Relaxed point defects in Ta7C6Sn2Na (P-3m1)

Each is one defect in a periodic cell, named by the atoms that it adds and removes. Nearby atoms may have rearranged, and its site needn't be the most stable one. Unless it was free, the lattice is the bulk crystal's, which may come from another functional.

One interstitial He atom (C42HeNa7Sn14Ta49), relaxed in r2SCAN with the lattice free:
113
Lattice="7.931 -2.7471 0.2949 -14.278 -2.7526 -0.394 15.0782 -5.0452 -24.8265" pbc="T T T"
Ta 4.017 -7.823 -25.111
Ta 7.189 -7.822 -25.012
Ta 10.362 -7.821 -24.913
Ta 13.534 -7.82 -24.816
Ta 15.121 -5.071 -24.814
Ta 16.707 -7.819 -24.716
Ta 19.88 -7.819 -24.618
C 5.563 -6.883 -23.792
C 7.148 -9.632 -23.695
C 8.736 -6.882 -23.694
C 10.321 -9.63 -23.596
C 11.908 -6.881 -23.595
C 15.081 -6.88 -23.497
C 18.254 -6.88 -23.399
Ta 5.524 -8.693 -22.501
Ta 7.111 -5.943 -22.501
Ta 8.696 -8.691 -22.403
Ta 10.283 -5.942 -22.402
Ta 11.869 -8.691 -22.304
Ta 13.457 -5.941 -22.303
Ta 16.629 -5.94 -22.205
C 0.724 -7.754 -21.353
C 3.897 -7.754 -21.254
C 7.069 -7.752 -21.156
C 10.242 -7.752 -21.057
C 11.829 -5.002 -21.057
C 13.415 -7.751 -20.959
C 16.587 -7.75 -20.861
Ta -0.904 -6.815 -20.115
Ta 2.269 -6.814 -20.018
Ta 5.443 -6.812 -19.918
Ta 8.616 -6.812 -19.82
Ta 11.788 -6.811 -19.72
Ta 14.962 -6.81 -19.624
Ta 18.133 -6.809 -19.526
C 0.644 -5.874 -18.808
C 3.818 -5.873 -18.709
C 5.403 -8.623 -18.612
C 6.989 -5.873 -18.612
C 10.162 -5.873 -18.512
C 13.334 -5.871 -18.414
C 16.508 -5.871 -18.316
Ta 0.607 -7.686 -17.604
Ta 3.78 -7.685 -17.506
Ta 5.369 -4.933 -17.501
Ta 6.953 -7.684 -17.407
Ta 8.54 -4.936 -17.407
Ta 10.127 -7.687 -17.305
Ta 11.708 -4.934 -17.305
Sn -1.069 -6.726 -15.285
Sn 2.119 -6.734 -15.178
Sn 5.302 -6.714 -15.087
Sn 6.885 -3.973 -15.079
Sn 8.472 -6.741 -14.988
Sn 10.045 -3.974 -14.981
Sn 11.638 -6.725 -14.881
Na -1.139 -4.843 -12.654
Na 0.306 -7.511 -12.575
Na 2.061 -4.882 -12.551
Na 3.757 -7.517 -12.468
Na 5.224 -4.8 -12.454
Na 8.378 -4.998 -12.371
Na 11.504 -4.847 -12.258
He 8.369 -3.002 -12.233
Sn -2.816 -3.867 -10.018
Sn -1.239 -6.618 -9.92
Sn 0.355 -3.875 -9.92
Sn 1.94 -6.618 -9.82
Sn 3.526 -3.87 -9.824
Sn 6.696 -3.87 -9.721
Sn 9.874 -3.87 -9.622
Ta -2.896 -5.661 -7.595
Ta -1.306 -2.912 -7.595
Ta 0.279 -5.663 -7.497
Ta 1.865 -2.911 -7.497
Ta 3.451 -5.661 -7.399
Ta 5.039 -2.911 -7.399
Ta 8.211 -2.91 -7.297
C -7.69 -4.725 -6.586
C -4.517 -4.724 -6.488
C -1.344 -4.724 -6.391
C 0.243 -1.975 -6.389
C 1.829 -4.724 -6.293
C 3.415 -1.974 -6.292
C 5.002 -4.722 -6.194
Ta -9.316 -3.787 -5.376
Ta -6.143 -3.786 -5.278
Ta -2.97 -3.785 -5.18
Ta 0.203 -3.784 -5.081
Ta 3.375 -3.784 -4.983
Ta 6.548 -3.783 -4.884
Ta 9.721 -3.782 -4.786
C -7.77 -2.846 -4.041
C -4.597 -2.845 -3.943
C -3.011 -5.594 -3.845
C -1.424 -2.845 -3.844
C 1.749 -2.844 -3.746
C 4.921 -2.843 -3.648
C 8.094 -2.842 -3.549
Ta -7.812 -4.656 -2.697
Ta -4.638 -4.655 -2.598
Ta -3.051 -1.905 -2.598
Ta -1.465 -4.654 -2.5
Ta 0.122 -1.905 -2.5
Ta 1.707 -4.653 -2.402
Ta 3.294 -1.904 -2.401
C -9.436 -3.717 -1.503
C -6.263 -3.716 -1.405
C -3.091 -3.715 -1.306
C -1.503 -0.966 -1.306
C 0.083 -3.714 -1.208
C 1.669 -0.965 -1.207
C 3.255 -3.713 -1.109
